Relaxed structures: amorphous C88B12 at 3.311 g/cm³

A learned potential made each cell by melting and quenching, and DFT then relaxed it at 0 K.

A cell of the glass, at a fixed density (12 B and 88 C atoms), relaxed in r2SCAN+rVV10:
100
Lattice="8.4115 0 0 0 8.4115 0 0 0 8.4115" pbc="T T T"
C 5.378 3.445 0.138
C 6.053 1.876 0.151
C 3.874 3.363 0.21
C 1.122 4.947 0.18
C 6.558 6.315 0.177
B 3.677 1.765 0.316
C 8.063 3.1 0.308
C 0.967 7.364 0.61
C 8.195 8.166 0.744
C 1.055 2.627 0.752
C 3.428 5.683 1.111
C 1.655 3.941 1.171
C 0.861 6.107 1.186
C 7.146 7.19 1.214
C 3.156 4.152 1.26
B 5.792 5.456 1.274
C 4.742 7.713 1.44
C 5.891 3.946 1.514
C 6.265 1.356 1.604
C 7.336 3.491 1.637
C 4.645 6.251 1.835
C 0.423 0.417 1.876
C 3.592 1.439 1.851
C 6.159 8.159 1.859
C 3.587 0.023 2.031
C 0.577 1.86 2.01
B 2.268 6.28 2.074
C 8.062 6.065 2.151
C 5.049 1.755 2.398
C 7.466 2.166 2.358
C 4.992 3.266 2.632
C 1.106 4.127 2.6
C 7.999 4.485 2.574
C 3.574 3.698 2.651
C 2.865 2.376 2.796
C 2.79 7.699 2.968
C 0.704 8.094 2.958
C 1.378 2.635 3.057
C 1.878 5.243 3.294
B 4.489 6.011 3.414
C 0.058 6.831 3.414
B 6.372 8.288 3.371
C 5.376 1.058 3.735
C 3.28 4.848 3.673
C 1.78 0.144 3.762
C 7.387 2.436 3.936
B 2.484 1.538 3.971
C 7.476 4.07 4.02
C 3.799 7.417 4.048
C 5.222 3.319 4.106
C 0.999 5.92 4.311
C 7.393 7.574 4.261
C 4.596 0.134 4.459
C 6.028 2.156 4.468
C 6.072 4.379 4.626
C 5.464 5.76 4.657
B 1.179 2.43 4.793
B 0.004 4.814 5.035
C 8.237 1.67 5.097
C 8.225 0.099 5.242
C 3.436 4.616 5.239
C 6.536 6.642 5.232
C 1.342 8.167 5.154
C 2.666 1.684 5.425
C 4.299 3.456 5.384
C 1.729 6.761 5.379
C 3.27 6.897 5.373
C 1.093 3.676 5.715
C 4.261 5.765 5.694
C 4.852 0.115 5.903
C 7.573 5.822 5.929
C 6.102 2.334 5.968
C 5.649 3.749 6.023
C 2.182 0.53 6.128
C 3.71 2.341 6.189
B 2.23 4.506 6.213
C 7.547 2.36 6.385
C 6.121 7.62 6.354
C 3.471 7.969 6.363
C 4.955 1.443 6.541
C 0.022 3.581 6.57
C 7.62 8.077 6.627
C 8.257 6.711 6.721
C 1.301 6.604 6.896
C 4.696 5.694 7.178
C 5.691 4.455 7.32
C 1.431 0.837 7.42
C 3.065 2.761 7.548
C 2.054 5.413 7.482
B 7.126 5.24 7.599
C 5.582 6.935 7.615
B 8.174 0.58 7.794
C 3.391 7.502 7.792
C 7.43 1.961 7.904
C 8.311 4.284 7.881
C 4.911 1.064 8.019
C 3.398 5.986 8.014
B 1.896 7.833 7.975
C 1.926 2.003 8.084
C 4.7 7.964 8.343

A cell of the glass, at a fixed density (12 B and 88 C atoms), relaxed in r2SCAN+rVV10:
100
Lattice="8.4115 0 0 0 8.4115 0 0 0 8.4115" pbc="T T T"
C 6.724 3.698 0.039
C 2.248 1.998 0.175
C 2.126 4.741 0.16
C 5.946 5.192 0.228
C 1.956 6.224 0.212
B 3.628 4.215 0.477
C 0.714 7.15 0.467
C 2.594 0.62 0.621
C 6.6 0.974 0.834
C 1.106 2.59 0.836
C 1.063 4.049 0.872
C 7.739 7.097 0.903
C 5.042 1.392 1.149
C 4.71 6.989 1.086
C 1.501 8.191 1.159
C 6.877 2.443 1.272
C 0.079 4.696 1.538
C 5.304 5.668 1.487
C 1.991 6.795 1.575
C 5.546 2.585 1.654
C 7.421 8.382 1.709
B 3.656 0.814 1.806
C 4.21 4.584 1.886
B 0.162 6.159 1.895
C 0.669 1.977 2.049
C 4.187 7.798 2.016
C 0.535 0.471 2.068
C 7.826 2.569 2.491
C 5.084 3.544 2.557
C 7.748 4.033 2.65
C 2.525 6.274 2.751
B 1.787 2.656 2.875
C 5.951 5.741 2.875
C 3.002 1.706 2.978
C 3.493 5.234 3.019
C 6.291 4.297 3.14
C 6.89 8.108 3.233
B 4.304 2.393 3.405
C 4.384 7.568 3.389
C 0.824 0.144 3.523
C 0.002 6.188 3.459
C 4.714 6.09 3.636
C 6.978 6.618 3.62
C 5.508 0.087 3.731
C 1.472 3.824 3.85
C 0.155 4.66 3.798
C 7.768 1.991 3.923
C 2.273 0.754 3.952
C 7.882 0.543 4.103
C 2.246 6.774 4.1
C 0.871 7.211 4.176
C 3.158 7.957 4.224
B 5.387 1.482 4.312
C 2.796 4.508 4.251
C 6.405 3.853 4.594
C 6.591 2.389 4.702
C 0.831 2.59 4.754
B 3.793 3.55 4.908
C 5.113 5.771 5.028
C 7.779 4.374 5.092
C 2.682 5.764 5.147
C 6.511 6.39 5.127
C 1.947 1.561 5.209
C 5.159 0.113 5.298
C 5.156 4.301 5.286
C 3.816 7.86 5.542
C 7.682 0.02 5.552
C 0.525 7.622 5.636
C 3.251 2.276 5.728
C 0.056 3.27 5.83
C 7.567 5.595 5.839
C 4.04 6.377 5.784
B 6.323 7.708 5.905
B 4.576 1.416 5.969
C 1.472 0.36 6.238
B 7.164 2.484 6.181
C 0.431 6.279 6.328
C 1.843 5.668 6.382
C 7.661 0.942 6.741
C 4.892 3.958 6.736
C 3.305 3.319 6.828
B 2.779 8.122 6.79
C 0.562 1.052 7.125
C 0.756 3.507 7.082
C 2.042 4.301 7.082
C 6.053 3.028 7.213
C 5.451 1.648 7.279
C 7.836 5.719 7.305
C 4.036 6.247 7.286
C 2.576 6.613 7.354
C 6.082 7.614 7.516
C 6.522 0.661 7.747
C 1.014 2.177 7.822
C 4.663 4.98 7.811
C 3.648 0.236 8.01
B 8.132 4.323 7.992
C 4.644 7.433 8.086
C 4.39 1.552 8.207
C 3.455 2.73 8.229
C 6.882 6.441 8.189

A cell of the glass, at a fixed density (12 B and 88 C atoms), relaxed in r2SCAN+rVV10:
100
Lattice="8.4115 0 0 0 8.4115 0 0 0 8.4115" pbc="T T T"
C 6.867 2.951 0.149
C 3.006 5.511 0.118
C 4.433 7.61 0.109
C 2.964 7.8 0.078
C 2.753 0.878 0.164
C 0.883 3.638 0.228
C 4.716 3.979 0.279
C 6.876 6.715 0.319
B 1.263 7.105 0.308
C 3.389 3.101 0.507
C 8.05 0.666 0.73
C 5.28 6.432 0.658
B 5.038 0.36 0.837
B 7.539 5.366 0.776
C 7.277 7.863 1.188
C 2.919 5.909 1.523
C 6.347 2.926 1.619
C 5.145 3.746 1.644
B 2.703 7.411 1.572
C 2.051 1.311 1.669
C 1.154 3.562 1.687
C 1.408 6.332 1.697
C 2.516 2.821 1.807
C 0.421 1.232 1.981
C 4.926 0.823 2.249
C 7.69 5.04 2.237
C 5.326 6.405 2.155
C 0.83 5.052 2.305
C 2.638 0.193 2.5
C 5.865 1.804 2.536
C 0.213 2.727 2.524
C 7.323 3.583 2.51
C 7.537 7.55 2.465
C 3.942 5.632 2.565
B 5.771 7.873 2.569
C 4.412 4.156 2.889
C 6.929 6.186 2.855
B 1.468 7.545 2.906
C 0.179 0.042 3.046
C 3.148 3.117 3.17
C 3.807 0.527 3.321
B 1.42 5.15 3.791
C 3.357 6.238 3.758
C 6.751 3.494 3.851
C 3.545 1.839 4.021
C 6.176 2.004 3.955
C 0.629 2.927 3.999
C 2.052 6.698 4.037
C 2.025 3.695 4.078
C 5.444 4.248 4.088
C 6.026 7.908 4.11
C 6.654 6.51 4.275
C 8.354 0.46 4.487
B 4.461 7.906 4.523
C 6.817 0.662 4.613
C 7.957 3.87 4.669
C 5.582 5.597 4.747
C 4.83 2.118 4.835
C 4.223 6.218 4.802
C 0.738 1.733 4.901
C 0.323 5.181 4.863
C 2.322 1.658 5.138
C 7.862 6.38 5.187
C 4.973 3.485 5.302
C 2.46 3.17 5.442
C 1.782 7.327 5.419
C 0.289 7.69 5.498
B 2.689 0.224 5.697
B 3.62 4.078 5.704
C 4.122 0.012 6.039
C 6.394 0.749 6.03
C 3.543 5.62 5.992
C 4.974 1.274 6.062
C 7.566 3.549 6.065
C 5.895 5.327 6.222
C 8.406 2.254 6.297
C 1.039 4.977 6.273
C 6.012 3.797 6.358
C 2.129 6.19 6.378
C 7.232 5.93 6.496
C 1.828 3.691 6.645
C 7.58 1.183 6.811
C 8.08 4.73 6.925
C 4.695 5.911 6.914
C 8.252 8.171 6.936
C 4.761 7.479 7.04
C 6.075 8.087 7.035
C 1.048 2.59 7.332
C 7.153 7.16 7.332
C 4.929 1.858 7.471
C 5.622 3.207 7.718
B 1.507 1.25 7.84
C 2.301 6.589 7.777
C 5.904 0.836 8.145
B 2.321 4.152 8.117
C 0.628 0.006 8.166
C 7.196 1.52 8.225
C 3.684 1.878 8.274
C 7.947 4.196 8.317
C 4.491 5.398 8.298

A cell of the glass, at a fixed density (12 B and 88 C atoms), relaxed in r2SCAN+rVV10:
100
Lattice="8.4115 0 0 0 8.4115 0 0 0 8.4115" pbc="T T T"
C 1.545 0.429 0.219
C 7.5 4.54 0.183
C 6.408 6.491 0.151
C 2.971 8.251 0.235
C 6.456 1.91 0.454
C 0.079 3.615 0.558
C 1.331 1.83 0.806
C 4.95 1.481 0.898
C 4.833 4.152 1.026
C 1.647 5.56 0.982
B 6.774 0.492 1.069
C 2.264 2.999 1.13
C 0.371 6.494 1.051
C 6.375 4.492 1.227
C 0.879 7.951 1.215
C 7.621 2.658 1.379
C 1.23 4.148 1.415
C 6.387 5.95 1.585
C 2.969 5.963 1.581
C 4.519 2.669 1.669
B 3.216 7.434 1.711
C 5.429 0.318 1.763
C 8.242 0.362 1.764
C 0.259 1.772 1.886
C 4.136 5.106 2.035
C 7.712 6.511 2.188
C 3.158 2.819 2.295
C 6.762 3.503 2.263
C 4.665 7.549 2.414
C 5.269 6.087 2.541
C 1.791 7.823 2.507
C 7.513 7.953 2.547
B 5.519 2.708 2.796
C 1.05 4.028 2.907
C 0.825 2.474 3.127
C 3.575 4.103 3.055
B 5.704 0.926 3.327
C 2.231 1.995 3.376
C 2.076 0.51 3.522
C 7.104 4.159 3.524
B 2.338 4.83 3.474
C 8.283 6.151 3.551
C 7.014 0.121 3.72
C 0.061 4.676 3.722
C 4.597 8.257 3.727
C 6.099 5.414 3.846
C 1.08 7.054 3.766
B 4.514 3.629 4.235
C 3.263 0.032 4.289
C 5.65 2.35 4.307
C 8.341 2.213 4.388
C 2.093 6.139 4.363
C 7.02 3.044 4.53
C 7.153 6.244 4.527
C 0.98 0.063 4.59
C 8.058 0.768 4.6
C 6.666 7.557 4.77
B 2.389 2.427 4.941
C 5.229 4.831 4.859
C 5.249 7.728 4.968
C 2.962 7.179 5.113
C 3.537 1.091 5.223
C 0.491 4.326 5.238
C 3.475 3.389 5.384
C 4.15 5.501 5.43
C 4.905 1.676 5.485
C 0.867 2.735 5.467
C 1.637 5.261 5.58
C 4.305 6.853 5.659
C 7.178 0.158 5.779
B 7.342 3.84 5.842
C 3.047 4.686 5.903
B 7.478 5.592 5.902
C 5.611 0.464 5.969
C 1.548 0.235 6.134
C 2.66 1.22 6.24
C 5.956 4.738 6.266
C 4.344 2.707 6.421
C 2.178 7.366 6.397
C 1.292 6.201 6.719
C 0.341 2.155 6.88
C 7.48 2.815 6.906
C 8.234 6.481 6.952
C 7.811 8.057 7.045
C 5.307 3.586 7.142
C 4.458 7 7.143
C 0.607 0.577 7.218
C 3.311 2.026 7.323
C 5.171 8.356 7.314
B 3.057 4.557 7.546
C 5.34 5.827 7.635
C 6.405 2.734 7.704
C 3.017 7.118 7.662
C 2.214 5.814 7.943
C 2.484 3.153 8.015
C 4.564 4.539 8.046
B 6.49 7.956 7.995
C 0.986 2.783 8.061
B 4.085 0.883 8.164
C 7.807 5.972 8.282

A cell of the glass, at a fixed density (12 B and 88 C atoms), relaxed in r2SCAN+rVV10:
100
Lattice="8.4115 0 0 0 8.4115 0 0 0 8.4115" pbc="T T T"
C 5.023 6.112 0.125
C 7.75 6.319 0.065
C 6.302 6.95 0.078
C 7.116 1.209 0.237
C 2.206 0.183 0.28
C 4.698 0.239 0.439
C 5.424 3.799 0.578
C 0.869 0.477 0.868
C 6.043 8.234 0.86
C 6.83 3.967 0.956
B 2.047 4.678 1.005
C 1.705 6.204 0.979
B 4.648 1.643 1.184
B 2.83 2.237 1.224
C 7.382 2.515 1.223
C 0.371 3.007 1.175
C 0.194 6.533 1.209
B 3.376 0.536 1.372
C 1.227 1.835 1.513
C 3.116 3.922 1.807
C 4.534 4.243 1.761
C 4.612 5.774 1.756
C 0.305 7.909 1.832
C 0.671 4.288 2.07
C 2.262 6.764 2.145
B 6.884 4.909 2.32
C 8.276 5.555 2.265
C 6.153 8.371 2.334
C 5.555 1.364 2.489
C 6.854 2.164 2.588
C 3.484 6.421 2.66
C 5.69 5.938 2.8
C 7.61 8.332 2.754
C 2.877 3.127 2.899
C 1.314 7.562 2.878
C 3.398 0.444 2.985
C 0.999 1.597 2.954
C 6.476 3.434 3.166
C 5.036 3.814 3.19
C 7.927 1.304 3.342
C 5.581 7.359 3.29
C 1.046 4.054 3.369
C 1.878 0.448 3.491
C 4.056 7.591 3.526
C 4.455 1.444 3.556
C 1.595 2.784 3.59
C 0.358 6.416 3.555
C 4.011 2.858 3.752
C 7.678 7.326 3.845
C 5.217 5.065 4.023
B 2.878 5.729 4.012
B 1.226 5.3 4.3
C 6.929 3.61 4.468
C 6.491 7.545 4.651
C 7.681 1.295 4.885
C 6.358 4.739 4.872
C 1.763 0.773 4.957
B 4.854 0.958 4.985
B 1.891 2.457 5.049
C 4.057 5.46 4.967
C 4.019 7.855 5.031
C 6.335 0.584 5.242
C 3.385 2.973 5.19
C 7.704 2.757 5.272
C 0.452 0.585 5.634
C 2.711 8.312 5.697
C 0.677 3.242 5.797
C 3.583 4.338 5.845
C 4.581 6.658 5.805
C 0.982 4.74 5.865
C 0.008 5.801 5.87
C 6.139 6.744 5.91
C 6.904 5.466 5.96
C 4.048 1.933 6.061
C 0.458 7.271 6.183
C 1.92 7.246 6.3
C 3.308 0.8 6.722
C 5.949 0.453 6.782
B 7.065 2.897 6.765
C 2.237 4.851 6.752
C 4.403 4.083 6.962
C 2.595 6.271 7.011
C 0.683 1.271 7.086
C 0.224 2.697 7.107
C 6.732 4.484 7.136
C 6.571 7.563 7.104
C 4.435 0.061 7.426
C 4.16 2.739 7.35
B 4.114 6.834 7.401
C 8.05 7.481 7.442
C 2.21 1.258 7.596
C 6.294 1.739 7.575
C 5.297 4.758 7.861
C 1.969 3.982 7.993
C 8.347 0.485 8.134
C 2.739 2.652 8.077
C 0.504 3.626 8.202
C 5.171 2.407 8.339
C 7.67 4.707 8.251
B 2.303 7.11 8.261
